Relaxed point defects in CuSCaSrF3 (P4/nmm)

Each is one defect in a periodic cell, named by the atoms that it adds and removes. Nearby atoms may have rearranged, and its site needn't be the most stable one. Unless it was free, the lattice is the bulk crystal's, which may come from another functional.

One F vacancy (Ca16Cu16F47S16Sr16, charge +1), loosely relaxed in r2SCAN:
111
Lattice="7.8385 7.8385 0 -7.8385 7.8385 0 0 0 14.1056" pbc="T T T"
Cu -0.941 0.978 0
Cu -0.979 4.896 0.007
Cu -4.897 8.816 0.009
Cu -1.016 8.817 -0.001
Cu 2.941 8.816 0.008
Cu -0.979 12.735 0.007
S -2.932 4.887 1.394
S 0.974 4.905 1.393
S 0.958 8.815 1.405
S 4.924 8.817 1.406
S -2.931 12.744 1.393
S 0.974 12.725 1.392
S -6.814 8.817 1.465
S -2.981 8.816 1.464
Ca 2.941 3.14 2.582
Ca -4.899 6.652 2.582
Ca -0.961 2.925 2.742
Ca -0.995 6.867 2.74
Ca 2.941 6.904 2.738
Ca 2.94 10.727 2.738
Ca -0.997 10.762 2.743
Ca -0.96 14.706 2.741
F 2.941 4.974 4.035
F 2.94 12.655 4.034
F -0.951 0.975 4.076
F -2.909 2.924 4.056
F 1.166 2.862 4.085
F -0.979 4.898 4.055
F -6.67 6.934 4.083
F -3.136 6.938 4.086
F 0.954 6.868 4.055
F 4.929 6.868 4.055
F -1.007 8.811 4.077
F 2.941 8.816 4.073
F -3.125 10.699 4.087
F 0.951 10.762 4.055
F -0.979 12.735 4.055
Sr -2.949 4.901 5.538
Sr 0.99 4.893 5.54
Sr 4.892 4.893 5.541
Sr 0.99 12.736 5.539
Sr 0.914 0.978 5.619
Sr -2.868 8.817 5.621
Sr 0.988 8.817 5.555
Sr 4.892 8.815 5.555
F -4.897 8.815 6.943
F -2.944 2.95 7.044
F -4.897 4.911 7.038
F -0.979 4.897 7.037
F 2.941 4.883 7.037
F 0.987 6.843 7.044
F 4.894 6.844 7.044
F 0.988 10.788 7.044
F -0.978 12.736 7.037
F 0.964 2.935 7.062
F -2.921 6.858 7.062
F -0.951 8.815 7.071
F 2.941 8.816 7.055
F 6.833 8.816 7.07
F -2.921 10.774 7.063
F 0.964 14.695 7.062
Sr -4.898 6.856 8.545
Sr -4.898 10.776 8.544
Sr -0.993 2.95 8.567
Sr -0.964 6.845 8.567
Sr 2.941 6.851 8.555
Sr -0.963 10.789 8.565
Sr 2.94 10.782 8.554
Sr -0.993 14.681 8.567
F 0.982 2.938 10.037
F -4.897 4.91 10.039
F 2.941 4.885 10.038
F -6.857 6.859 10.037
F -2.939 6.859 10.037
F -4.898 8.816 10.017
F -0.971 8.817 10.04
F 2.941 8.817 10.036
F 6.852 8.817 10.04
F -2.939 10.775 10.037
F -2.945 2.948 10.051
F -0.979 4.898 10.06
F 0.988 6.848 10.052
F 4.894 6.849 10.052
F 0.987 10.786 10.052
F -0.979 12.736 10.061
Ca 0.977 0.979 11.343
Ca -2.934 8.817 11.344
Ca -2.943 4.906 11.361
Ca 0.987 4.89 11.36
Ca 0.985 8.817 11.351
Ca 4.897 8.818 11.351
Ca -2.944 12.729 11.36
Ca 0.986 12.745 11.36
S -0.969 2.937 12.726
S 2.941 2.943 12.739
S -4.897 6.851 12.738
S -0.988 6.857 12.726
S 2.941 6.871 12.713
S -0.988 10.776 12.726
S 2.941 10.762 12.713
S -0.97 14.695 12.726
Cu 0.97 2.905 14.101
Cu 2.941 4.952 14.081
Cu -6.869 6.888 14.102
Cu -2.927 6.887 14.103
Cu 0.976 6.881 14.099
Cu 4.905 6.883 14.099
Cu -2.928 10.745 14.102
Cu 0.976 10.749 14.098
Cu 4.905 10.75 14.098
Cu 2.941 12.682 14.081

One F vacancy (Ca16Cu16F47S16Sr16, charge -1), loosely relaxed in r2SCAN:
111
Lattice="7.8385 7.8385 0 -7.8385 7.8385 0 0 0 14.1056" pbc="T T T"
Cu -0.935 0.978 0.007
Cu -0.973 4.896 0.003
Cu 2.945 4.906 0.007
Cu -4.894 8.82 0.008
Cu -1.013 8.816 0.006
Cu 2.944 8.817 0.004
Cu -0.973 12.735 0.003
Cu 2.945 12.728 0.007
S -2.929 4.888 1.382
S 0.979 4.901 1.381
S -6.843 8.816 1.416
S -2.945 8.815 1.41
S 0.985 8.815 1.387
S 4.901 8.816 1.387
S -2.929 12.743 1.381
S 0.979 12.729 1.381
Ca -0.989 2.939 2.741
Ca 2.941 6.847 2.743
Ca -0.968 6.852 2.741
Ca 6.851 6.852 2.741
Ca -0.967 10.777 2.74
Ca 2.941 10.783 2.742
Ca -4.899 6.881 2.795
Ca -4.898 10.749 2.793
F 0.918 2.956 4.046
F -2.877 6.837 4.045
F -0.966 8.813 4.047
F 6.847 8.813 4.048
F -2.874 10.794 4.045
F 0.919 14.673 4.047
F -0.979 4.896 4.062
F 2.941 4.909 4.067
F 0.989 6.854 4.061
F 4.893 6.854 4.061
F 2.94 8.816 4.062
F 0.987 10.776 4.061
F 4.894 10.777 4.062
F -0.979 12.735 4.062
F 2.941 12.718 4.068
Sr -2.94 4.911 5.547
Sr 0.982 4.881 5.547
Sr -6.827 8.815 5.521
Sr -2.97 8.815 5.52
Sr 0.965 8.815 5.548
Sr 4.915 8.815 5.548
Sr -2.94 12.72 5.546
Sr 0.982 12.748 5.547
F 2.94 8.816 7.048
F -2.942 2.94 7.051
F 0.977 2.939 7.061
F -0.979 4.897 7.053
F 2.94 4.906 7.063
F -2.937 6.852 7.06
F 0.982 6.852 7.051
F 4.897 6.852 7.051
F -4.898 8.817 7.139
F -0.968 8.816 7.068
F 6.847 8.816 7.068
F -2.938 10.778 7.059
F 0.983 10.778 7.051
F -0.979 12.735 7.053
F 2.94 12.726 7.063
F 0.977 14.69 7.061
Sr -0.975 2.934 8.545
Sr -0.985 6.861 8.545
Sr -0.986 10.773 8.545
Sr -0.975 14.699 8.545
Sr 2.939 2.94 8.555
Sr -4.899 6.856 8.554
Sr 2.939 6.86 8.551
Sr 2.94 10.774 8.552
F -0.979 0.979 10.042
F -2.939 2.938 10.033
F 0.979 2.942 10.043
F -0.981 4.899 10.031
F 2.939 4.905 10.047
F -2.94 6.857 10.043
F 0.979 6.861 10.033
F 4.899 6.861 10.033
F -0.982 8.818 10.042
F 2.939 8.818 10.041
F -2.94 10.78 10.043
F 0.979 10.776 10.033
F -0.981 12.737 10.031
F 2.939 12.73 10.047
F 0.979 14.694 10.043
F -4.9 8.817 10.063
Ca -2.937 4.898 11.362
Ca 0.976 4.9 11.362
Ca -6.857 8.818 11.365
Ca -2.943 8.818 11.365
Ca 0.976 8.818 11.362
Ca 4.902 8.818 11.362
Ca -2.937 12.738 11.362
Ca 0.976 12.736 11.362
S -0.985 2.939 12.683
S 2.941 2.946 12.706
S -4.898 6.851 12.708
S -0.973 6.857 12.684
S 2.94 6.863 12.701
S 6.854 6.856 12.684
S -0.973 10.777 12.684
S 2.94 10.771 12.701
Cu -2.922 2.93 14.1
Cu 0.973 2.917 14.102
Cu -6.866 6.874 14.103
Cu -2.928 6.868 14.104
Cu 0.965 6.86 14.1
Cu 4.917 6.863 14.099
Cu -2.929 10.763 14.103
Cu 0.965 10.77 14.1

One S vacancy (Ca16Cu16F48S15Sr16, charge +2), relaxed in r2SCAN:
111
Lattice="7.8385 7.8385 0 -7.8385 7.8385 0 0 0 14.1056" pbc="T T T"
Cu -1.014 4.991 -0.001
Cu 2.976 4.992 -0.001
Cu -1.018 8.818 0.01
Cu 2.975 8.818 0.01
Cu -1.017 12.645 -0.001
Cu 2.977 12.643 -0.001
S -2.939 4.897 1.424
S 4.898 4.898 1.423
S 0.98 8.818 1.366
S 0.98 4.896 1.46
S -2.939 8.817 1.479
S 4.898 8.818 1.479
S 0.98 12.736 1.461
Ca -1.075 3.03 2.792
Ca -4.805 6.764 2.792
Ca 6.765 6.764 2.792
Ca -0.961 6.878 2.794
Ca 2.92 6.877 2.793
Ca -0.962 10.756 2.794
Ca 2.921 10.755 2.794
Ca -4.804 10.869 2.792
F -0.949 0.977 3.949
F 0.98 2.905 3.947
F -6.859 6.888 3.948
F -4.931 8.816 3.95
F -2.952 2.951 4.103
F -4.886 4.885 4.101
F -0.993 4.909 4.101
F 2.953 4.909 4.101
F -2.927 6.844 4.102
F 4.887 6.844 4.102
F 0.979 6.856 4.078
F -0.982 8.816 4.082
F 2.941 8.816 4.082
F -2.927 10.79 4.103
F 0.98 10.778 4.078
F -0.993 12.724 4.101
Sr 0.978 0.978 5.51
Sr -2.94 4.898 5.615
Sr 0.98 4.881 5.556
Sr 4.9 4.898 5.615
Sr -2.957 8.817 5.559
Sr 0.98 8.817 5.577
Sr 4.917 8.817 5.56
Sr 0.979 12.753 5.556
F -0.961 0.979 7.02
F 0.98 2.92 7.018
F 0.98 6.844 7.047
F -6.859 6.875 7.019
F -4.919 8.818 7.019
F -0.993 8.818 7.048
F 2.952 8.818 7.048
F 0.98 10.79 7.047
F -2.929 2.927 7.068
F -4.911 4.91 7.067
F -0.968 4.887 7.067
F 2.927 4.887 7.067
F -2.951 6.869 7.068
F 4.91 6.869 7.068
F -2.951 10.766 7.067
F -0.968 12.749 7.067
Sr -0.965 2.925 8.544
Sr 2.925 2.925 8.545
Sr -4.913 6.873 8.545
Sr -0.984 6.854 8.535
Sr 2.943 6.854 8.536
Sr 6.873 6.872 8.545
Sr -0.984 10.782 8.536
Sr 2.943 10.782 8.535
F 0.98 6.868 10.019
F -0.97 8.818 10.02
F 2.93 8.818 10.02
F 0.98 10.769 10.019
F -0.981 0.98 10.057
F -2.93 2.945 10.05
F 0.979 2.942 10.057
F -4.894 4.909 10.052
F -0.984 4.889 10.052
F 2.944 4.889 10.052
F -6.859 6.858 10.057
F -2.949 6.854 10.05
F 4.908 6.854 10.05
F -4.899 8.819 10.057
F -2.95 10.783 10.05
F -0.985 12.748 10.052
Ca -2.939 4.9 11.331
Ca 0.98 4.944 11.284
Ca 4.898 4.9 11.33
Ca -2.896 8.818 11.283
Ca 0.98 8.818 11.33
Ca 4.855 8.818 11.283
Ca 0.979 12.693 11.283
Ca 0.979 0.98 11.367
S -0.972 6.868 12.689
S 2.933 6.869 12.689
S -0.974 10.768 12.688
S 2.934 10.768 12.688
S -0.955 2.907 12.813
S -4.925 6.891 12.815
S 6.884 6.891 12.814
S -4.924 10.744 12.815
Cu 0.98 3.372 13.905
Cu -4.476 8.818 13.944
Cu 6.435 8.818 13.943
Cu 0.979 14.264 13.908
Cu -2.855 6.818 14.095
Cu 0.98 6.848 14.102
Cu 4.816 6.822 14.093
Cu -2.856 10.816 14.094
Cu 0.979 10.789 14.099
Cu 4.815 10.814 14.094

One S vacancy (Ca16Cu16F48S15Sr16, charge -2), relaxed in r2SCAN:
111
Lattice="7.8385 7.8385 0 -7.8385 7.8385 0 0 0 14.1056" pbc="T T T"
Cu -4.826 8.834 0.237
Cu 6.761 8.816 0.265
Cu 0.966 2.16 0.723
Cu -6.867 7.649 0.715
S 0.982 4.628 1.288
S 0.982 13.007 1.288
S -2.938 4.9 1.401
S -2.732 8.819 1.41
S 0.978 8.817 1.387
S 4.676 8.817 1.416
S -2.939 12.737 1.402
Ca -1.05 2.913 2.717
Ca -4.834 6.885 2.709
Ca -0.983 6.855 2.702
Ca 2.936 6.853 2.705
Ca 6.791 6.883 2.715
Ca -4.836 10.75 2.711
Ca -0.981 10.779 2.703
Ca 2.936 10.781 2.705
F 0.976 2.898 4.039
F 0.977 6.833 4.02
F -6.862 6.898 4.039
F 0.977 10.799 4.019
F -4.898 4.906 4.054
F -0.984 4.893 4.058
F 2.94 4.889 4.055
F -2.903 6.86 4.083
F 4.858 6.859 4.084
F -4.885 8.817 4.062
F -0.964 8.816 4.087
F 2.92 8.816 4.087
F 6.837 8.816 4.069
F -2.902 10.774 4.081
F 4.857 10.774 4.086
F -0.983 12.741 4.056
Sr 0.98 0.979 5.532
Sr -2.943 4.897 5.543
Sr 0.981 4.867 5.509
Sr 4.896 4.896 5.543
Sr -2.938 8.818 5.546
Sr 0.981 8.817 5.515
Sr 4.89 8.817 5.55
Sr 0.982 12.765 5.509
F -0.977 0.978 7.043
F -2.934 2.938 7.043
F 0.98 2.932 7.043
F -4.907 4.91 7.032
F -0.973 4.887 7.03
F 2.932 4.886 7.031
F 0.98 6.848 6.995
F -6.858 6.863 7.042
F -2.943 6.858 7.041
F 4.905 6.857 7.042
F -4.902 8.817 7.043
F -0.969 8.817 7.037
F 2.927 8.817 7.04
F -2.943 10.775 7.041
F 0.98 10.785 6.996
F -0.972 12.748 7.029
Sr -0.964 6.851 8.534
Sr 2.927 6.851 8.534
Sr -0.963 10.784 8.533
Sr 2.927 10.782 8.533
Sr -0.965 2.931 8.572
Sr 2.927 2.932 8.571
Sr -4.912 6.865 8.572
Sr -0.964 14.703 8.572
F -0.97 0.979 10.027
F -0.953 4.905 9.995
F 2.918 4.905 9.996
F -2.91 6.857 9.957
F 0.982 6.858 10.008
F 4.875 6.857 9.961
F -4.905 8.818 10.027
F -0.967 8.817 10.011
F 2.932 8.817 10.013
F -2.91 10.777 9.958
F 0.982 10.776 10.009
F 4.875 10.778 9.96
F -0.952 12.73 9.995
F 2.918 12.729 9.994
F 0.982 2.918 10.063
F -6.856 6.881 10.063
Ca -2.935 4.898 11.338
Ca -2.934 12.736 11.337
Ca 0.982 4.851 11.4
Ca -2.963 8.816 11.356
Ca 0.982 8.817 11.351
Ca 4.931 8.818 11.359
Ca 0.983 12.785 11.4
Ca -6.854 8.816 11.575
S -1.122 2.956 12.619
S -4.75 6.833 12.609
S 6.713 6.838 12.618
S -4.746 10.801 12.611
S -0.941 6.835 12.694
S 2.905 6.835 12.693
S -0.939 10.8 12.694
S 2.905 10.798 12.693
Cu -0.917 8.818 14.025
Cu 2.872 8.817 14.025
Cu -0.981 4.846 14.095
Cu 2.943 4.846 14.09
Cu -4.895 4.951 14.092
Cu 0.981 6.792 14.098
Cu -2.943 6.897 14.091
Cu 4.897 6.888 14.095
Cu -2.933 10.751 14.094
Cu 0.982 10.848 14.101
Cu 4.898 10.751 14.096
Cu -0.981 12.791 14.095

One S vacancy (Ca16Cu16F48S15Sr16, charge +1, atomic moments summing to 0.5 μB), relaxed in r2SCAN:
111
Lattice="7.8385 7.8385 0 -7.8385 7.8385 0 0 0 14.1056" pbc="T T T"
Cu -0.882 0.98 0.014
Cu 0.98 2.839 0.006
Cu -0.985 4.937 0.004
Cu 2.944 4.937 0.004
Cu -6.859 6.958 0.006
Cu -4.997 8.818 0.014
Cu -1.016 8.818 0.002
Cu 2.975 8.818 0.003
Cu -0.985 12.699 0.004
Cu 2.944 12.699 0.004
S 0.98 4.823 1.379
S -2.939 4.898 1.408
S 4.899 4.898 1.408
S -3.012 8.818 1.387
S 0.98 8.818 1.352
S 4.972 8.817 1.387
S 0.98 12.812 1.378
Ca -1.037 2.995 2.746
Ca 2.996 2.994 2.746
Ca -4.843 6.8 2.746
Ca -1.036 14.638 2.746
Ca -0.982 6.854 2.751
Ca 2.941 6.854 2.751
Ca -0.982 10.779 2.752
Ca 2.942 10.779 2.751
F -0.955 0.978 3.974
F 0.979 2.913 3.975
F -6.859 6.882 3.975
F 0.98 6.853 4.037
F -4.924 8.816 3.973
F -0.983 8.816 4.038
F 2.942 8.816 4.038
F 0.98 10.78 4.037
F -0.984 4.905 4.07
F 2.943 4.905 4.069
F -2.932 6.854 4.069
F 4.892 6.854 4.069
F -2.932 10.781 4.069
F 4.891 10.78 4.07
F -0.983 12.728 4.07
F 2.943 12.728 4.07
Sr 0.98 4.887 5.541
Sr -6.858 8.817 5.522
Sr -2.95 8.818 5.541
Sr 0.98 8.817 5.545
Sr 4.908 8.816 5.541
Sr 0.98 12.747 5.541
Sr -2.94 4.898 5.571
Sr 4.899 4.898 5.571
F -0.974 0.979 7.029
F 0.979 2.931 7.03
F -6.859 6.864 7.03
F 0.98 6.853 7.042
F -4.906 8.818 7.03
F -0.984 8.818 7.042
F 2.944 8.818 7.042
F 0.98 10.781 7.042
F -0.975 4.896 7.058
F 2.934 4.896 7.058
F -2.942 6.863 7.058
F 4.902 6.863 7.058
F -2.942 10.771 7.058
F 4.902 10.771 7.058
F -0.974 12.74 7.058
F 2.934 12.74 7.058
Sr -0.971 2.932 8.551
Sr 2.931 2.932 8.551
Sr -4.908 6.866 8.551
Sr -0.978 6.859 8.554
Sr 2.938 6.859 8.554
Sr 6.867 6.866 8.551
Sr -0.978 10.777 8.554
Sr 2.937 10.777 8.554
F 0.98 6.857 10.047
F -0.981 8.818 10.047
F 2.941 8.818 10.047
F 0.98 10.781 10.047
F -0.981 0.98 10.053
F -2.933 2.942 10.057
F 0.98 2.941 10.052
F -4.897 4.906 10.059
F -0.982 4.892 10.059
F 2.941 4.892 10.059
F -6.859 6.858 10.052
F -2.947 6.857 10.057
F 4.906 6.858 10.057
F -4.898 8.818 10.053
F -2.946 10.78 10.057
F -0.982 12.745 10.059
Ca 0.98 0.98 11.365
Ca -2.939 4.899 11.352
Ca 0.98 4.899 11.352
Ca 4.899 4.899 11.351
Ca -2.939 8.818 11.35
Ca 0.98 8.819 11.35
Ca 4.898 8.819 11.351
Ca 0.98 12.738 11.352
S -0.98 6.859 12.708
S 2.939 6.859 12.708
S -0.98 10.777 12.708
S 2.939 10.777 12.708
S -0.97 2.924 12.782
S -4.909 6.873 12.782
S 6.868 6.873 12.783
S -4.909 10.763 12.782
Cu 0.979 6.826 14.095
Cu -2.899 6.857 14.099
Cu 4.858 6.858 14.098
Cu -2.899 10.778 14.099
Cu 0.98 10.809 14.095
Cu 4.859 10.778 14.098

One S vacancy (Ca16Cu16F48S15Sr16, charge -1, atomic moments summing to 0.5 μB), relaxed in r2SCAN:
111
Lattice="7.8385 7.8385 0 -7.8385 7.8385 0 0 0 14.1056" pbc="T T T"
Cu -4.894 4.935 0.003
Cu -0.984 4.865 0.004
Cu 2.944 4.864 0.004
Cu 0.979 6.805 0.003
Cu 0.98 10.834 0.003
Cu -0.985 12.772 0.004
Cu -4.817 8.821 0.13
Cu 6.769 8.818 0.127
Cu 0.975 2.225 0.522
Cu -6.862 7.582 0.527
S 0.98 4.663 1.297
S 0.98 12.973 1.296
S -2.939 4.899 1.405
S -2.803 8.818 1.415
S 0.978 8.818 1.39
S 4.759 8.817 1.414
S -2.939 12.736 1.405
Ca -1.031 2.929 2.705
Ca -4.851 6.865 2.703
Ca -0.986 6.853 2.715
Ca 2.943 6.853 2.713
Ca 6.807 6.865 2.707
Ca -4.851 10.768 2.702
Ca -0.985 10.779 2.715
Ca 2.944 10.78 2.712
F 0.979 2.9 4.015
F -4.898 4.904 4.044
F -0.982 4.89 4.043
F 2.94 4.889 4.044
F 0.98 6.84 4.014
F -6.859 6.894 4.015
F -4.901 8.816 4.021
F 6.858 8.816 4.021
F 0.981 10.792 4.015
F -0.982 12.742 4.042
F -2.921 6.858 4.066
F 4.876 6.858 4.067
F -0.971 8.816 4.063
F 2.929 8.817 4.066
F -2.921 10.775 4.066
F 4.876 10.775 4.069
Sr 0.975 0.976 5.525
Sr -2.936 4.9 5.541
Sr 0.976 4.879 5.509
Sr -2.938 8.816 5.54
Sr 0.975 8.815 5.521
Sr 4.904 8.814 5.541
Sr -2.935 12.737 5.542
Sr 0.975 12.757 5.509
F -0.974 0.979 7.037
F -2.937 2.937 7.042
F 0.981 2.934 7.035
F -0.972 4.891 7.036
F 2.932 4.891 7.033
F 0.981 6.85 7.013
F -6.857 6.86 7.037
F -2.943 6.858 7.043
F 4.902 6.858 7.043
F -4.905 8.818 7.034
F -0.975 8.818 7.041
F 2.934 8.818 7.038
F -2.943 10.775 7.042
F 0.982 10.784 7.012
F -0.972 12.743 7.036
F 2.932 12.743 7.033
Sr -0.974 6.853 8.544
Sr 2.935 6.853 8.547
Sr -0.974 10.783 8.545
Sr 2.934 10.782 8.548
Sr -0.973 2.936 8.564
Sr 2.935 2.936 8.565
Sr -4.904 6.861 8.564
Sr -0.973 14.699 8.562
F -0.97 0.979 10.031
F -0.963 4.898 10.029
F 2.925 4.898 10.028
F -2.923 6.854 9.999
F 0.98 6.853 10.031
F 4.886 6.854 10
F -4.906 8.818 10.03
F -0.973 8.818 10.032
F 2.935 8.818 10.032
F -2.923 10.782 9.999
F 0.98 10.784 10.031
F 4.886 10.782 10
F -0.963 12.738 10.03
F 2.925 12.738 10.028
F 0.981 2.922 10.059
F -6.858 6.876 10.059
Ca -2.939 4.899 11.357
Ca 0.981 4.856 11.401
Ca 4.9 4.898 11.356
Ca -2.964 8.818 11.361
Ca 0.981 8.818 11.359
Ca 4.926 8.818 11.363
Ca 0.982 12.78 11.401
Ca -6.856 8.818 11.493
S -1.07 2.929 12.684
S -0.95 6.841 12.709
S 2.91 6.841 12.709
S -4.805 6.868 12.683
S 6.768 6.868 12.684
S -4.805 10.768 12.683
S -0.95 10.795 12.709
S 2.911 10.794 12.709
Cu -2.916 6.868 14.098
Cu 4.874 6.865 14.097
Cu -0.937 8.819 14.068
Cu 2.891 8.818 14.069
Cu -2.914 10.771 14.098
Cu 4.874 10.772 14.097

One Sr vacancy (Ca16Cu16F48S16Sr15, charge -2), loosely relaxed in r2SCAN:
111
Lattice="7.8385 7.8385 0 -7.8385 7.8385 0 0 0 14.1056" pbc="T T T"
Cu -4.884 4.884 0.005
Cu -0.992 4.914 0.004
Cu 2.954 4.914 0.004
Cu 0.981 6.89 -0.001
Cu -4.857 8.818 0.008
Cu -0.944 8.818 0.01
Cu 2.907 8.819 0.01
Cu 6.819 8.819 0.008
Cu 0.982 10.746 -0.001
Cu -0.992 12.723 0.004
S -6.857 8.817 1.305
S -2.938 4.899 1.393
S 0.981 4.947 1.362
S -2.89 8.818 1.365
S 0.982 8.818 1.431
S 4.853 8.818 1.365
S -2.938 12.737 1.393
S 0.982 12.689 1.361
Ca -0.94 2.901 2.784
Ca -4.934 6.894 2.784
Ca -0.979 6.854 2.774
Ca 2.944 6.854 2.774
Ca -4.934 10.739 2.785
Ca -0.979 10.779 2.774
Ca 2.944 10.779 2.774
Ca -0.941 14.732 2.783
F 0.982 3.005 3.934
F -4.829 8.816 3.933
F 6.792 8.816 3.934
F 0.981 14.626 3.929
F -4.891 4.89 4.057
F -0.983 4.904 4.058
F 2.948 4.906 4.058
F 0.982 6.841 4.078
F -2.928 6.852 4.056
F 4.894 6.852 4.056
F -0.994 8.817 4.079
F 2.959 8.815 4.08
F -2.929 10.782 4.055
F 0.984 10.793 4.078
F 4.893 10.782 4.057
F -0.983 12.727 4.057
Sr -2.938 4.899 5.535
Sr -2.936 12.737 5.535
Sr 0.983 4.782 5.556
Sr -3.054 8.817 5.56
Sr 0.982 8.818 5.551
Sr 5.017 8.818 5.56
Sr 0.982 12.853 5.556
F -2.947 2.969 7.038
F -4.869 4.891 7.04
F -1.005 4.908 7.04
F 2.97 4.908 7.04
F -2.927 6.829 7.038
F 0.983 6.839 7.035
F 4.891 6.829 7.037
F -0.994 8.819 7.034
F 2.959 8.819 7.035
F -2.927 10.807 7.037
F 0.983 10.796 7.035
F -1.005 12.729 7.04
F 0.982 3.079 7.228
F -4.757 8.818 7.227
F 6.721 8.819 7.227
F 0.982 14.556 7.228
Sr -0.985 6.856 8.518
Sr 2.949 6.857 8.518
Sr -0.985 10.783 8.518
Sr 2.948 10.782 8.518
Sr -0.967 2.923 8.551
Sr -4.909 6.878 8.55
Sr 6.872 6.876 8.55
Sr -4.907 10.759 8.55
F -0.978 4.912 10.042
F 2.941 4.912 10.042
F -2.924 6.858 10.042
F 0.982 6.864 10.011
F 4.887 6.859 10.042
F -0.973 8.819 10.013
F 2.936 8.82 10.014
F -2.925 10.781 10.042
F 0.982 10.776 10.012
F 4.888 10.781 10.042
F -0.979 12.726 10.043
F 2.942 12.727 10.042
F -0.976 0.981 10.105
F 0.982 2.941 10.102
F -6.857 6.862 10.103
F -4.899 8.819 10.106
Ca -2.938 4.9 11.348
Ca 4.9 4.9 11.348
Ca -2.93 8.819 11.347
Ca 0.982 8.819 11.329
Ca 4.893 8.82 11.348
Ca 0.981 0.982 11.381
Ca 0.981 4.909 11.351
Ca 0.982 12.732 11.35
S -0.997 2.957 12.708
S -4.879 6.842 12.709
S 6.841 6.843 12.709
S -0.963 6.876 12.68
S 2.925 6.876 12.68
S -4.879 10.795 12.709
S -0.962 10.762 12.68
S 2.925 10.762 12.68
Cu 0.981 2.98 14.101
Cu -2.919 6.847 14.102
Cu 4.881 6.847 14.102
Cu -2.919 10.789 14.102
Cu 4.882 10.79 14.102
Cu 0.981 14.655 14.099

One Ca vacancy (Ca15Cu16F48S16Sr16, charge -2), relaxed in r2SCAN:
111
Lattice="7.8385 7.8385 0 -7.8385 7.8385 0 0 0 14.1056" pbc="T T T"
Cu -4.877 4.898 0.002
Cu -0.993 4.901 0.002
Cu 2.958 4.905 0.003
Cu -0.99 8.818 0.003
Cu 2.949 8.821 0.003
Cu -1.002 12.735 0.002
S 0.982 0.983 1.41
S 0.981 4.9 1.413
S -2.942 8.818 1.409
S 0.979 8.82 1.421
S 4.9 8.818 1.41
S 0.981 12.745 1.407
S -2.937 4.899 1.462
S 4.899 4.9 1.463
Ca -0.977 2.939 2.716
Ca 2.938 2.939 2.715
Ca -4.9 6.86 2.715
Ca -0.977 6.859 2.737
Ca 2.938 6.859 2.737
Ca -0.979 10.777 2.737
Ca 2.94 10.778 2.737
Ca -0.978 14.697 2.715
F 6.852 8.818 4.049
F 0.98 14.689 4.049
F -2.939 2.938 4.075
F 0.98 2.948 4.05
F -0.976 4.9 4.079
F 2.937 4.9 4.079
F -2.939 6.861 4.075
F 0.981 6.864 4.085
F 4.899 6.861 4.076
F -4.891 8.818 4.05
F -0.974 8.818 4.085
F 2.936 8.818 4.085
F -2.939 10.776 4.075
F 0.98 10.774 4.082
F -0.976 12.736 4.078
F 2.937 12.737 4.077
Sr 0.98 0.98 5.531
Sr -2.939 4.899 5.557
Sr 0.98 4.895 5.562
Sr 4.9 4.9 5.557
Sr -2.943 8.819 5.558
Sr 0.981 8.82 5.568
Sr 4.904 8.819 5.558
Sr 0.981 12.743 5.562
F -0.974 0.981 7
F 0.98 2.933 6.998
F -0.982 4.912 7.049
F 2.943 4.912 7.049
F -6.858 6.866 6.999
F -2.928 6.859 7.049
F 4.889 6.859 7.049
F -4.904 8.819 7
F -2.928 10.78 7.049
F 4.889 10.78 7.049
F -0.981 12.729 7.05
F 2.943 12.729 7.05
F 0.981 6.863 7.065
F -0.977 8.821 7.067
F 2.939 8.821 7.067
F 0.981 10.777 7.066
Sr -0.967 2.933 8.58
Sr 2.927 2.932 8.58
Sr -0.986 6.849 8.586
Sr -4.91 6.871 8.581
Sr 2.948 6.85 8.586
Sr 6.871 6.872 8.581
Sr -0.987 10.79 8.586
Sr 2.948 10.791 8.586
F 0.98 3.187 9.865
F -4.659 8.821 9.867
F 6.619 8.822 9.866
F 0.979 14.46 9.869
F -2.962 2.982 10.065
F -4.858 4.878 10.067
F -1.02 4.924 10.067
F 2.98 4.924 10.067
F -2.915 6.821 10.064
F 4.877 6.821 10.064
F 0.98 6.86 10.054
F -0.984 8.82 10.056
F 2.945 8.821 10.057
F -2.916 10.82 10.064
F 0.98 10.783 10.054
F -1.019 12.717 10.067
Ca 0.98 4.833 11.357
Ca -2.938 4.901 11.389
Ca 4.899 4.901 11.388
Ca -3.012 8.82 11.358
Ca 0.98 8.821 11.378
Ca 4.973 8.821 11.359
Ca 0.981 12.81 11.356
S -1.025 2.98 12.743
S -4.852 6.819 12.738
S 6.812 6.821 12.741
S -0.962 6.874 12.729
S 2.924 6.876 12.729
S -4.851 10.823 12.739
S -0.964 10.765 12.73
S 2.923 10.767 12.729
Cu 0.982 2.867 13.989
Cu -6.859 6.927 13.991
Cu -4.957 8.817 14.035
Cu -0.925 0.977 14.053
Cu -2.954 2.958 14.097
Cu -2.924 6.838 14.097
Cu 0.981 6.833 14.098
Cu 4.884 6.836 14.097
Cu -2.927 10.794 14.098
Cu 0.979 10.802 14.097
